Relaxed structures: amorphous SiO2/HfO2 with an oxide layer of 75% Be and 25% Ba

Each slab has the added oxide between SiO2 below and HfO2 above. Learned potentials melted, quenched and relaxed it. DFT then relaxed only its middle, for up to 12 steps.

A slab (Ba2Be6Hf24O104Si24), relaxed in r2SCAN:
160
Lattice="10.5 0 0 0 10.5 0 0 0 29" pbc="T T F"
O 4.485 0.013 5.188
O 4.401 7.62 5.25
O 4.502 2.638 5.734
O 2.312 8.982 5.828
Si 3.951 9.093 5.786
O 3.802 5.15 5.929
Si 5.057 1.201 6.184
O 6.688 1.162 6.349
Si 4.222 6.594 6.531
O 2.048 3.235 6.562
Si 3.596 3.694 6.578
O 0.42 6.954 6.964
Si 1.615 8.083 7.037
O 8.996 0.065 7.236
O 10.227 4.294 7.187
O 5.656 6.439 7.273
O 4.698 9.013 7.25
O 2.917 7.122 7.446
O 8.428 6.353 7.463
Si 7.608 0.792 7.665
O 4.47 0.941 7.702
Si 0.862 3.185 7.662
Si 9.959 5.845 7.703
O 0.477 1.61 7.845
O 0.916 9.347 7.838
Si 10.395 0.1 8.099
O 4.059 3.789 8.126
Si 6.963 6.134 8.165
Si 5.059 10.08 8.398
O 8.03 2.126 8.537
O 6.933 4.547 8.456
O 6.671 10.283 8.564
O 1.39 3.783 9.089
O 10.288 6.062 9.293
Si 3.02 4.014 9.363
Si 7.371 3.307 9.462
O 6.762 6.859 9.649
O 8.881 8.4 9.588
O 10.133 0.152 9.69
O 4.308 9.807 9.8
O 3.362 5.494 9.867
Be 9.991 9.286 10.151
O 6.168 2.648 10.294
Si 9.642 7.156 10.275
O 8.732 3.651 10.35
O 3.333 3.026 10.675
O 0.152 8.193 11.098
Si 7.103 6.565 11.239
Be 4.972 2.513 11.278
O 0.701 2.628 11.315
Si 3.845 10.242 11.306
Si 2.981 5.915 11.399
O 8.738 6.438 11.387
O 2.544 7.405 11.383
Ba 7.107 10.352 11.409
Si 9.661 3.108 11.555
O 6.561 5.077 11.572
O 4.677 1.045 11.729
O 2.251 10.377 11.661
Si 2.097 3.203 11.893
O 1.885 4.822 11.915
Be 1.469 8.23 11.913
O 8.986 1.707 12.117
O 4.447 9.113 12.307
O 4.212 5.659 12.375
O 6.719 7.655 12.378
O 9.742 4.21 12.733
Si 5.511 4.854 12.8
O 5.246 3.27 12.946
O 2.693 2.462 13.153
Si 1.726 10.302 13.268
O 1.318 8.754 13.358
O 0.462 0.704 13.661
Si 9.39 1.178 13.657
O 8.316 10.476 13.774
Si 4.476 9.4 13.903
Be 6.242 7.264 13.98
Ba 9.502 7.583 14.015
O 6.011 5.65 14.067
O 3.155 10.456 14.141
O 5.604 0.015 14.223
Hf 4.353 1.905 14.328
Si 9.811 4.043 14.372
O 9.232 2.512 14.525
O 4.715 8.078 14.72
O 8.829 5.205 14.928
O 0.805 4.257 14.984
O 7.298 7.443 15.108
O 5.878 1.931 15.69
O 3.247 2.494 15.818
Hf 7.111 0.234 15.86
Hf 7.055 5.557 15.907
O 9.02 0.507 16.235
O 5.309 4.473 16.337
Be 4.4 8.081 16.39
Hf 1.805 3.539 16.638
O 2.745 8.065 16.637
O 7.736 3.677 16.713
O 10.198 7.534 16.65
O 1.566 0.193 16.783
O 10.467 2.819 16.974
O 2.669 5.342 16.962
Be 4.295 5.406 17.128
O 7.293 9.165 17.145
O 4.706 9.548 17.142
O 5.068 6.844 17.156
Hf 1.382 6.868 17.455
Hf 10.35 0.775 17.58
Hf 5.938 2.978 17.575
O 6.731 1.022 17.839
O 7.729 6.134 17.813
Hf 8.726 7.986 17.934
Hf 2.778 9.682 17.963
Hf 9.04 3.823 18.179
O 0.121 5.274 18.543
O 4.636 4.81 18.704
O 9.716 9.669 18.707
Hf 6.112 9.9 18.743
O 2.045 3.215 18.809
O 1.657 8.147 18.965
O 9.654 2.092 19.092
O 7.22 3.402 19.14
Hf 5.775 6.48 19.071
O 4.769 2.277 19.256
O 1.663 0.413 19.375
O 7.076 8.182 19.486
O 4.224 10.065 19.539
O 9.654 7.355 19.75
Hf 3.475 3.861 20.136
O 4.398 7.274 20.184
Hf 0.814 2.144 20.269
Hf 0.305 9.165 20.511
Hf 0.404 5.74 20.62
O 6.975 0.089 20.748
Hf 6.171 2.275 20.718
O 6.871 5.845 20.676
O 2.43 5.459 20.893
Hf 3.333 0.368 21.128
O 0.023 3.793 21.174
Hf 8.196 7.411 21.209
O 10.482 0.625 21.271
O 2.581 2.296 21.3
O 5.215 3.92 21.402
O 2.048 9.423 21.432
O 8.003 2.5 21.466
O 0.961 7.334 21.68
Hf 3.053 7.492 21.683
O 9.138 9.091 21.827
O 9.259 5.833 21.916
O 5.05 1.111 21.952
Hf 8.771 0.749 22.386
Hf 5.857 5.633 22.425
O 4.17 9.225 22.384
Hf 6.089 9.676 22.365
O 6.655 7.704 22.536
Hf 8.896 3.876 22.601
O 4.103 6.365 22.927
O 7.241 4.635 23.399
O 9.494 2.22 23.505
O 7.329 0.057 23.556

A slab (Ba2Be6Hf24O104Si24), relaxed in r2SCAN:
160
Lattice="10.5 0 0 0 10.5 0 0 0 28" pbc="T T F"
O 0.985 2.749 5.111
O 1.237 5.369 5.238
O 4.037 5.784 5.309
O 2.121 0.061 5.485
O 10.129 0.573 5.486
O 2.299 7.861 5.463
O 9.185 4.072 5.694
Si 1.067 1.28 5.82
Si 0.334 4.105 5.809
O 6.572 4.59 5.797
Si 2.515 6.272 5.786
O 8.583 8.67 5.791
O 7.373 2.01 5.873
O 6.233 7.219 5.857
Si 5.492 5.781 6.123
Si 7.741 3.559 6.325
O 6.373 9.893 6.33
Si 1.964 9.177 6.36
Si 9.562 9.841 6.399
Si 7.108 8.425 6.489
Si 7.122 0.737 6.888
O 0.416 9.106 6.91
O 8.574 0.166 7.415
O 1.441 1.63 7.389
O 0.587 4.054 7.409
O 2.531 6.176 7.404
O 5.068 5.57 7.683
O 2.905 9.26 7.686
O 7.752 3.458 7.98
O 3.155 3.699 7.954
O 7.347 8.009 8.049
O 6.284 1.317 8.145
Si 1.657 3.068 8.126
Si 3.575 5.255 8.238
Si 6.833 2.589 9.012
Si 2.492 9.134 9.235
O 5.664 3.556 9.546
O 2.299 7.539 9.518
Si 7.069 7.631 9.63
O 1.358 3.139 9.707
O 3.964 5.446 9.818
O 6.706 6.037 9.871
O 1.171 9.813 9.895
O 3.699 9.708 10.124
O 5.773 8.348 10.249
O 7.605 2.045 10.312
Si 5.507 5.004 10.255
O 8.328 8.138 10.505
Si 2.259 7.003 11.039
Si 1.426 3.888 11.142
O 1.664 5.514 11.162
Si 4.556 8.833 11.179
Si 0.905 9.499 11.488
O 3.697 7.477 11.696
O 7.428 10.305 11.742
Si 7.366 1.407 11.791
O 0.001 3.667 11.838
O 1.121 7.894 11.81
O 9.906 9.877 11.811
O 5.479 4.735 11.872
Si 8.491 9.061 11.875
O 2.689 3.342 11.968
O 5.888 1.797 12.425
O 2.035 10.234 12.377
O 8.091 4.548 12.462
O 4.914 9.64 12.487
O 8.582 1.963 12.709
Si 9.196 3.469 12.796
Be 6.751 5.122 12.822
Hf 4.322 3.259 13
Be 5.297 0.459 13.232
O 8.375 8.177 13.166
O 3.648 1.417 13.721
Si 2.394 0.302 13.846
O 6.249 5.682 14.135
O 1.025 0.964 14.347
O 9.835 3.535 14.299
Ba 0.532 6.006 14.255
O 3.968 4.151 14.625
Ba 5.265 8.13 14.645
O 5.773 0.258 14.67
Be 8.719 7.9 14.725
O 8.61 6.215 14.921
O 3.061 9.896 15
O 10.314 8.179 15.323
Hf 10.346 2.005 15.436
Si 7.257 5.529 15.418
O 7.604 8.599 15.622
Hf 4.395 0.888 15.891
O 7.319 3.964 15.87
Be 3.908 4.026 16.19
O 3.553 2.567 16.588
O 1.088 2.824 16.573
O 6.515 6.34 16.732
O 1.171 5.695 16.769
O 9.095 1.353 16.878
O 6.029 1.612 17.102
Hf 0.286 8.037 17.202
Be 0.706 4.218 17.316
O 9.162 6.766 17.335
O 4.178 4.988 17.409
Hf 7.691 2.823 17.455
O 2.349 7.967 17.51
Hf 7.57 8.149 17.475
Be 2.46 9.529 17.607
O 3.722 10.489 17.585
O 9.61 3.951 17.742
O 0.954 10.067 17.667
O 9.182 9.111 18.209
O 6.088 9.257 18.153
Hf 2.392 2.255 18.325
Hf 2.41 6.064 18.46
O 1.819 4.093 18.584
Hf 5.715 5.658 18.611
Hf 9.684 0.452 18.656
O 7.217 4.266 18.746
Hf 5.657 0.531 18.768
Hf 9.133 5.544 18.816
O 7.665 1.389 19.127
O 0.635 1.688 19.226
O 0.504 6.703 19.176
O 7.433 6.817 19.214
O 4.134 1.886 19.276
O 4.174 6.784 19.256
O 2.332 0.382 20.872
O 5.841 0.385 20.87
O 9.342 0.385 20.866
O 2.33 5.633 20.874
O 5.84 5.638 20.87
O 9.337 5.638 20.877
O 2.335 2.906 21.072
O 5.838 2.909 21.062
O 9.336 2.912 21.064
O 2.345 8.159 21.069
O 5.844 8.162 21.061
O 9.347 8.159 21.069
Hf 0.584 1.791 21.355
Hf 4.088 1.794 21.358
Hf 7.589 1.794 21.351
Hf 0.594 7.042 21.363
Hf 4.094 7.045 21.356
Hf 7.594 7.045 21.357
Hf 2.336 4.377 22.457
Hf 5.839 4.379 22.451
Hf 9.336 4.378 22.457
Hf 2.345 9.627 22.458
Hf 5.847 9.627 22.453
Hf 9.347 9.63 22.453
O 0.588 0.416 22.827
O 4.09 0.418 22.826
O 7.598 0.418 22.821
O 0.588 5.667 22.834
O 4.086 5.669 22.824
O 7.585 5.67 22.829
O 0.582 3.225 22.884
O 4.09 3.229 22.883
O 7.586 3.228 22.88
O 0.599 8.474 22.89
O 4.1 8.477 22.884
O 7.593 8.478 22.882

A slab (Ba2Be6Hf24O104Si24), relaxed in r2SCAN:
160
Lattice="10.5 0 0 0 10.5 0 0 0 28" pbc="T T F"
O 3.092 10.142 5.246
O 5.09 1.649 5.263
O 2.459 2.173 5.279
O 7.808 2.2 5.528
O 2.63 7.328 5.553
Si 3.602 1.123 5.749
O 10.441 2.784 5.843
O 6.095 4.151 5.79
O 2.141 4.635 5.936
O 9.418 0.23 6.007
Si 6.279 2.517 5.98
O 0.182 6.115 5.999
Si 3.26 8.761 6.096
Si 1.507 3.139 6.175
Si 9.194 1.832 6.305
Si 1.749 6.162 6.329
O 4.846 8.746 6.319
O 8.343 5.433 6.436
O 9.32 8.074 6.563
O 6.265 6.781 6.735
Si 6.777 5.261 6.78
Si 9.443 6.507 6.935
O 7.219 9.412 6.858
Si 8.832 9.543 6.959
Si 6.088 8.315 7.226
O 3.617 1.126 7.379
O 6.202 2.205 7.579
O 2.619 8.9 7.574
O 1.699 2.822 7.77
O 8.988 1.961 7.929
O 1.749 6.509 7.936
O 6.53 4.688 8.28
Si 3.077 2.262 8.406
O 4.138 3.494 8.507
O 9.324 9.931 8.458
O 9.465 6.393 8.566
Si 2.61 7.685 8.648
Si 5.746 3.326 8.657
O 5.972 8.357 8.858
O 3.969 6.852 8.962
Si 9.328 0.88 9.137
O 0.338 1.197 9.618
O 2.765 1.786 9.905
Si 5.032 7.66 9.998
O 1.804 8.098 9.95
O 6.105 2.835 10.139
Ba 1.345 4.725 10.214
Si 9.202 6.928 10.162
O 8.396 0.681 10.418
O 7.982 5.885 10.433
O 8.63 8.437 10.54
Si 1.5 1.14 10.717
O 4.098 8.723 10.826
O 10.477 6.479 10.967
O 5.697 6.731 11.117
Si 2.515 8.754 11.259
O 1.977 10.254 11.329
Si 8.385 9.83 11.437
Si 5.694 3.264 11.655
O 4.172 3.815 11.652
Si 7.025 5.965 11.708
O 0.993 2.094 11.943
O 6.944 9.945 12.137
O 6.687 4.451 12.159
O 9.606 10.014 12.466
O 1.901 5.327 12.639
O 2.12 7.966 12.586
O 5.84 2.036 12.714
Be 6.112 0.449 12.861
O 7.817 6.738 12.885
O 3.215 1.664 13.078
Si 1.652 1.8 13.444
Hf 3.322 4.06 13.441
Si 1.468 6.702 13.392
O 10.419 6.919 13.739
Be 9.944 10.435 13.864
Be 4.522 1.673 13.954
O 4.565 5.332 14.075
Si 8.854 6.749 14.139
O 5.235 0.279 14.167
O 0.996 0.481 14.162
Be 4.008 6.678 14.334
O 4.623 8.014 14.317
O 1.571 3.128 14.355
O 2.409 6.594 14.767
O 9.025 0.149 15.058
O 4.106 2.786 15.08
O 8.616 5.43 15.052
O 8.378 7.888 15.2
Be 1.746 0.218 15.547
Hf 4.748 9.434 15.499
Ba 8.124 2.819 15.571
O 2.788 9.7 15.934
Hf 8.145 9.603 16.473
O 6.743 0.624 16.58
O 1.649 1.358 16.598
Hf 2.842 3.086 16.63
O 6.578 4.651 16.638
O 0.785 7.76 16.618
O 6.262 8.345 16.551
O 1.294 4.543 16.67
Hf 7.757 6.335 16.738
Hf 2.234 6.403 16.869
O 3.737 4.938 17.284
O 3.556 7.79 17.605
Be 2.907 9.404 17.577
O 9.702 10.147 17.742
O 4.369 2.505 17.838
O 9.716 2.611 17.771
O 9.077 5.408 17.835
O 8.604 7.945 17.76
O 4.368 10.054 17.86
Hf 0.467 1.15 18.225
Hf 5.477 4.362 18.191
Hf 5.75 1.05 18.261
Hf 0.122 4.362 18.291
Hf 10.497 8.229 18.281
Hf 5.411 8.216 18.365
O 6.339 6.343 18.607
O 1.639 9.721 18.643
O 1.259 6.308 18.737
O 1.634 2.833 18.779
O 6.735 2.786 18.793
O 6.739 9.755 18.847
O 0.304 1.046 20.404
O 5.553 1.041 20.415
O 0.299 4.542 20.404
O 5.549 4.536 20.417
O 0.301 8.043 20.405
O 5.55 8.032 20.417
O 2.833 1.041 20.599
O 8.081 1.039 20.609
O 2.829 4.545 20.602
O 8.076 4.536 20.617
O 2.83 8.043 20.601
O 8.079 8.038 20.612
Hf 1.715 2.792 20.883
Hf 6.964 2.786 20.904
Hf 1.714 6.293 20.885
Hf 6.964 6.287 20.903
Hf 1.716 9.793 20.885
Hf 6.968 9.788 20.899
Hf 4.299 1.039 21.996
Hf 9.556 1.04 21.994
Hf 4.297 4.54 21.998
Hf 9.556 4.537 21.996
Hf 4.298 8.039 21.998
Hf 9.554 8.039 21.995
O 0.351 2.792 22.361
O 3.152 2.792 22.412
O 5.594 2.786 22.376
O 8.409 2.786 22.429
O 0.35 6.29 22.362
O 3.152 6.293 22.417
O 5.595 6.285 22.376
O 8.41 6.29 22.425
O 0.35 9.795 22.36
O 3.151 9.791 22.42
O 5.594 9.789 22.366
O 8.408 9.791 22.425

A slab (Ba2Be6Hf24O104Si24), relaxed in r2SCAN:
160
Lattice="10.5 0 0 0 10.5 0 0 0 28" pbc="T T F"
O 4.387 8.602 5.203
O 2.157 7.042 5.343
O 7.006 9.18 5.369
O 1.742 9.541 5.421
O 4.971 0.527 5.614
O 9.665 8.575 5.631
Si 2.89 8.423 5.779
Si 5.517 9.542 5.92
O 10.315 5.756 6.023
O 5.868 2.868 6.058
O 2.182 4.626 6.083
O 7.888 6.806 6.127
O 10.125 0.453 6.151
O 8.047 4.34 6.228
Si 8.16 8.385 6.202
Si 0.329 9.527 6.241
Si 1.388 6 6.321
O 3.144 2.26 6.366
Si 4.702 1.822 6.525
O 0.4 2.81 6.542
Si 8.85 5.644 6.692
Si 1.938 3.24 6.846
Si 7.188 3.207 6.95
Si 9.874 1.693 7.123
O 8.286 2.009 7.105
O 3.113 8.473 7.396
O 5.635 9.435 7.533
O 8.072 8.752 7.796
O 0.643 9.047 7.779
O 1.496 6.551 7.852
O 4.987 1.571 8.117
O 8.966 5.626 8.315
Si 1.843 8.073 8.32
O 1.97 3.516 8.431
O 6.578 3.609 8.419
O 10.328 1.296 8.608
Si 6.776 9.222 8.66
Si 5.445 2.72 9.171
O 7.212 0.059 9.48
O 10.085 3.468 9.827
O 4.193 3.587 9.754
Si 9.386 4.979 9.803
O 6.055 8.24 9.777
Si 2.562 3.519 9.919
O 2.186 8.196 9.853
Si 0.247 1.989 10.012
O 0.061 6.002 10.314
O 1.844 2.162 10.426
O 6.108 2.211 10.538
Si 6.674 0.727 10.875
O 8.27 4.81 10.945
O 2.247 4.718 10.953
O 10.324 0.925 11.123
Si 5.53 8.73 11.264
O 5.367 10.328 11.278
Si 2.409 8.233 11.438
Si 0.985 5.596 11.59
O 4.052 8.131 11.664
Ba 5.805 5.02 11.948
O 9.331 9.187 11.861
O 1.576 9.502 12.013
O 7.684 0.818 12.062
O 1.77 6.927 12.164
O 6.737 8.242 12.248
Si 0.078 10.21 12.155
Be 8.922 4.396 12.5
O 0.053 4.872 12.664
Si 8.212 8.656 12.932
O 9.184 3 13.299
O 7.727 5.087 13.384
O 8.954 7.325 13.442
O 10.387 0.224 13.654
Hf 8.402 1.265 13.9
O 7.929 9.576 14.264
O 5.338 4.158 14.398
Si 8.162 6.24 14.398
O 1.873 4.894 14.625
O 6.74 1.915 14.737
Hf 0.254 3.651 14.692
O 1.393 2.129 14.756
Be 0.541 0.829 15.111
O 7.029 7.161 15.146
O 4.09 6.59 15.182
Ba 1.441 7.7 15.189
Hf 3.61 4.711 15.412
O 9.281 5.664 15.384
O 9.531 1.668 15.527
Si 6.023 3.12 15.484
Be 7.846 8.601 15.63
O 0.763 10.127 16.18
O 4.6 2.784 16.255
O 4.292 9.541 16.357
Hf 5.133 7.751 16.485
O 9.217 8.259 16.47
O 7.072 3.76 16.624
Be 9.472 6.617 16.645
O 10.491 3.756 16.764
O 6.917 8.796 16.983
O 0.413 6.476 17.147
Hf 8.931 2.443 17.282
O 3.212 4.635 17.365
O 7.616 1.049 17.519
O 3.327 7.648 17.587
Be 8.208 7.985 17.741
O 5.545 6.243 17.887
O 8.36 6.381 17.94
Hf 10.446 9.736 17.919
O 2.434 1.121 17.989
Hf 3.845 2.576 18.109
O 10.293 1.252 18.22
Hf 3.444 9.787 18.163
O 4.953 0.9 18.448
Be 1.177 1.911 18.374
Hf 6.97 4.947 18.39
Hf 0.272 5.012 18.424
Hf 6.654 10.213 18.495
Hf 3.488 6.065 18.752
O 1.575 9.118 18.837
O 1.621 3.309 18.917
O 8.75 3.802 18.862
O 8.61 9.04 18.868
O 5.282 3.724 18.975
O 5.149 8.841 18.963
O 1.674 6.101 19.276
O 3.452 4.887 20.571
O 6.954 4.883 20.571
O 10.452 4.886 20.57
O 3.459 10.132 20.566
O 6.954 10.136 20.569
O 10.46 10.137 20.566
O 3.455 2.359 20.757
O 6.951 2.358 20.762
O 10.453 2.361 20.764
O 3.453 7.607 20.767
O 6.957 7.605 20.759
O 10.45 7.61 20.765
Hf 1.704 3.476 21.05
Hf 1.702 8.723 21.049
Hf 8.703 8.726 21.05
Hf 5.202 3.478 21.052
Hf 8.701 3.476 21.052
Hf 5.206 8.724 21.051
Hf 3.456 0.888 22.148
Hf 6.952 0.89 22.153
Hf 10.455 0.888 22.15
Hf 3.45 6.138 22.157
Hf 6.953 6.14 22.154
Hf 10.448 6.138 22.155
O 1.701 4.842 22.526
O 5.2 4.846 22.527
O 8.701 4.846 22.525
O 1.708 10.092 22.521
O 5.207 10.095 22.523
O 8.707 10.099 22.518
O 1.707 2.034 22.573
O 5.201 2.039 22.58
O 8.701 2.039 22.579
O 1.697 7.285 22.579
O 5.206 7.287 22.578
O 8.699 7.29 22.585

A slab (Ba2Be6Hf24O104Si24), relaxed in r2SCAN:
160
Lattice="10.5 0 0 0 10.5 0 0 0 28" pbc="T T F"
O 1.002 2.716 5.291
O 2.278 7.878 5.312
O 2.104 0.169 5.353
O 9.487 4.816 5.408
O 1.642 5.239 5.419
O 3.65 2.209 5.556
O 10.461 9.365 5.615
Si 0.465 4.179 5.833
Si 2.14 1.703 5.905
Si 1.547 9.244 5.894
O 4.192 6.049 5.998
Si 2.596 6.413 6.017
O 9.032 7.354 5.998
O 7.857 9.764 5.961
O 6.905 5.936 6.056
O 5.622 3.816 6.155
O 6.033 1.217 6.327
Si 8.516 5.862 6.269
Si 9.152 8.893 6.427
Si 4.952 2.414 6.503
Si 5.515 5.344 6.67
Si 6.982 0.121 7.03
O 0.287 3.91 7.423
O 2.01 1.713 7.541
O 1.738 9.137 7.498
O 2.138 6.531 7.572
O 8.753 5.523 7.833
O 6.092 9.52 7.859
O 8.085 0.843 8.013
O 4.447 2.524 8.054
O 9.304 9.105 8.062
O 5.449 5.414 8.306
O 3.814 0.083 8.421
Si 2.284 7.912 8.395
Si 9.769 4.477 8.523
Si 3.244 1.565 8.584
O 3.886 8.082 8.643
Si 4.805 9.402 8.831
Si 8.888 10.321 9.024
O 9.184 3.205 9.327
O 10.474 5.463 9.537
O 1.579 7.556 9.816
Si 5.758 5.259 9.891
O 10.154 0.269 9.973
O 2.879 2.313 10.006
O 7.201 4.569 10.08
O 7.794 9.927 10.201
O 7.111 1.994 10.448
Si 1.093 6.113 10.443
O 5.214 9.478 10.363
Si 8.068 3.324 10.499
O 4.679 4.248 10.546
O 2.237 4.993 10.589
O 5.964 6.633 10.684
Si 3.196 3.697 10.894
Si 7.344 0.617 11.209
Si 10.143 10.479 11.59
O 0.271 6.441 11.797
Be 6.786 7.231 11.755
O 10.084 8.929 11.929
O 8.695 3.422 11.974
Si 5.121 9.515 11.968
O 8.737 0.807 12.126
O 6.128 0.335 12.227
O 0.696 0.776 12.483
O 3.061 3.365 12.458
O 3.67 9.601 12.519
O 8.207 7.333 12.623
Si 9.863 7.47 12.62
O 6.055 8.324 12.634
Be 9.297 2.333 12.767
Be 7.369 8.484 13.492
Be 3.329 9.213 13.964
O 10.411 7.288 14.138
Si 0.461 0.977 14.157
O 9.868 2.206 14.162
O 1.92 5.409 14.157
O 2.602 7.924 14.273
Hf 2.594 3.521 14.399
O 7.73 9.58 14.406
O 1.91 1.587 14.552
Ba 6.702 1.717 14.564
Si 1.456 6.882 14.673
O 10.479 10.086 14.756
O 4.233 2.455 14.929
O 3.95 10.134 15.032
Be 3.316 1.067 15.223
Hf 8.94 9.57 15.968
Ba 4.353 6.282 16.051
O 1.31 6.855 16.28
O 8.104 7.632 16.346
O 2.937 4.114 16.384
O 8.337 1.032 16.483
O 5.743 4.245 16.681
O 8.394 4.532 16.664
O 5.567 8.321 16.691
O 3.171 1.13 16.841
O 5.72 1.108 16.832
O 0.458 1.305 16.767
O 0.344 4.439 16.778
Hf 9.579 6.231 17.035
Hf 9.666 2.805 17.114
Hf 4.501 9.928 17.061
Hf 4.391 2.818 17.179
O 10.245 8.35 17.293
O 2.829 9.43 18.014
Hf 7.014 4.545 18.241
Hf 1.811 4.569 18.221
Hf 1.643 7.835 18.231
Hf 6.902 7.877 18.185
O 8.253 9.658 18.196
Hf 7.121 1.027 18.313
Hf 1.684 1.104 18.27
O 2.899 6.293 18.263
Be 9.706 9.245 18.402
O 8.214 2.736 18.509
O 8.251 6.299 18.523
O 2.935 2.877 18.617
O 5.757 6.261 18.668
O 0.4 2.803 18.784
O 5.716 2.762 18.792
O 0.36 6.2 18.75
O 5.729 9.847 18.764
O 0.424 9.961 18.896
O 6.877 1.05 20.417
O 1.63 1.054 20.429
O 1.633 4.552 20.436
O 6.88 4.557 20.42
O 1.63 8.047 20.429
O 6.878 8.049 20.424
O 4.35 1.042 20.617
O 9.606 1.052 20.619
O 4.356 4.545 20.626
O 9.607 4.549 20.623
O 4.354 8.043 20.624
O 9.605 8.05 20.617
Hf 0.224 2.801 20.918
Hf 5.466 2.794 20.901
Hf 0.224 6.3 20.914
Hf 5.473 6.295 20.912
Hf 0.221 9.8 20.909
Hf 5.468 9.795 20.906
Hf 2.886 1.042 22.014
Hf 8.133 1.049 22.003
Hf 2.889 4.543 22.019
Hf 8.133 4.549 22.006
Hf 2.886 8.041 22.015
Hf 8.136 8.049 22.006
O 1.594 2.794 22.393
O 4.038 2.789 22.436
O 6.841 2.802 22.369
O 9.281 2.798 22.439
O 1.594 6.301 22.391
O 4.037 6.291 22.442
O 6.843 6.301 22.385
O 9.283 6.301 22.432
O 1.594 9.799 22.381
O 4.037 9.792 22.439
O 6.842 9.805 22.375
O 9.283 9.8 22.432

A slab (Ba2Be6Hf24O104Si24), relaxed in r2SCAN:
160
Lattice="10.5 0 0 0 10.5 0 0 0 28" pbc="T T F"
O 3.56 4.599 5.108
O 1.228 3.155 5.311
O 5.62 2.829 5.435
O 6.222 5.467 5.363
O 1.014 5.761 5.461
O 0.452 0.403 5.706
O 6.392 0.08 5.819
Si 5.069 4.354 5.755
Si 2.032 4.522 5.76
O 8.871 6.285 5.776
O 6.923 8.059 5.884
O 0.21 8.219 5.966
Si 7.275 6.494 6.117
Si 0.953 1.858 6.272
Si 10.4 6.647 6.263
Si 6.131 1.59 6.387
Si 10.399 9.663 6.639
Si 7.186 9.444 6.698
O 8.786 9.761 6.809
O 2.431 1.623 6.882
O 7.603 1.926 6.946
O 10.278 2.245 7.326
O 4.848 4.446 7.362
O 2.263 4.556 7.372
O 5.017 1.381 7.54
O 8.531 4.134 7.702
O 7.056 6.276 7.709
Si 8.781 2.547 7.834
O 0.083 6.417 7.873
Si 3.51 1.493 8.074
O 0.661 9.747 8.084
O 6.623 9.384 8.234
Si 3.548 4.322 8.331
Si 7.683 5.137 8.64
O 3.064 0.186 8.883
O 3.448 2.837 8.978
O 8.642 1.983 9.336
Si 1.562 10.303 9.329
Si 10.37 6.01 9.4
O 3.547 5.438 9.49
O 8.823 5.724 9.621
O 6.553 4.918 9.804
Si 6.693 9.148 9.838
O 0.905 1.083 10.087
O 0.702 4.781 10.079
O 0.19 7.372 10.137
O 6.683 7.602 10.316
O 8.086 9.937 10.291
O 1.783 9.291 10.533
Si 8.25 1.043 10.581
O 5.494 9.976 10.555
Si 6.499 6.096 10.992
Si 3.474 5.77 11.084
O 6.889 1.569 11.249
Si 1.222 7.96 11.19
O 2.549 7.064 11.384
Si 1.03 4.4 11.641
O 4.98 5.999 11.601
O 9.425 1.123 11.714
Si 0.575 1.318 11.662
Si 5.657 0.597 11.752
O 2.637 4.614 11.872
O 0.833 2.853 12.021
O 4.37 1.428 12.148
O 7.584 5.874 12.159
O 0.278 8.141 12.492
O 0.076 5.177 12.687
O 1.138 0.42 12.855
O 6.194 10.292 13.088
Hf 8.947 6.051 13.62
Be 4.126 1.531 13.656
Ba 9.044 9.883 13.66
Be 1.015 7.755 13.776
Be 2.046 10.236 13.935
O 2.303 8.501 13.995
Be 5.082 9.867 14.024
O 3.704 0.087 14.28
O 7.71 7.552 14.413
O 4.484 2.675 14.559
O 0.057 6.999 14.687
O 5.257 8.716 15.049
O 8.748 4.886 15.141
Ba 1.136 4.05 15.387
Si 6.777 8.292 15.511
O 1.396 10.304 15.479
Si 4.709 3.782 15.644
O 3.53 4.939 15.654
O 6.055 4.726 15.809
Hf 3.12 8.905 15.752
O 7.598 9.663 15.864
Be 0.169 7.241 16.185
O 1.457 7.874 16.719
O 6.611 7.321 16.848
O 2.186 2.075 16.906
Hf 7.77 5.426 16.862
O 6.582 1.875 16.983
O 3.784 7.489 16.961
O 9.458 6.833 17.064
O 9.683 1.175 17.274
O 4.508 3.381 17.292
Hf 1.162 0.425 17.368
Hf 7.716 0.39 17.514
Hf 4.459 5.661 17.467
O 3.133 9.974 17.731
O 8.315 3.871 17.949
O 0.68 3.888 18.049
O 5.774 9.962 18.176
Be 4.444 0.262 18.295
O 6.177 5.021 18.36
Hf 6.232 2.985 18.564
Hf 2.59 3.084 18.584
O 3.021 5.026 18.562
Hf 2.459 7.987 18.612
Hf 9.776 2.733 18.733
O 8.2 9.278 18.656
O 0.738 9.356 18.669
Hf 9.735 7.923 18.789
Hf 6.387 8.144 18.818
O 4.425 1.623 19.131
O 1.046 1.621 19.232
O 7.867 1.646 19.242
O 4.531 7.189 19.206
O 7.961 6.846 19.258
O 0.944 6.852 19.273
O 2.702 2.86 20.874
O 6.204 2.863 20.871
O 9.696 2.866 20.876
O 2.718 8.109 20.867
O 6.211 8.112 20.867
O 9.704 8.114 20.874
O 2.707 0.334 21.063
O 6.211 0.337 21.062
O 9.709 0.336 21.066
O 2.71 5.582 21.067
O 6.21 5.584 21.07
O 9.71 5.587 21.077
Hf 0.957 1.449 21.357
Hf 4.458 1.451 21.352
Hf 7.958 1.455 21.355
Hf 0.962 6.697 21.357
Hf 4.462 6.7 21.354
Hf 7.958 6.703 21.36
Hf 2.708 4.113 22.46
Hf 6.207 4.114 22.46
Hf 9.706 4.114 22.464
Hf 2.712 9.362 22.452
Hf 6.211 9.365 22.452
Hf 9.709 9.366 22.457
O 0.952 2.817 22.83
O 4.457 2.82 22.827
O 7.951 2.821 22.832
O 0.967 8.068 22.824
O 4.466 8.07 22.825
O 7.956 8.072 22.832
O 0.96 0.009 22.883
O 4.459 0.013 22.877
O 7.961 0.015 22.88
O 0.962 5.259 22.889
O 4.456 5.263 22.885
O 7.957 5.264 22.889
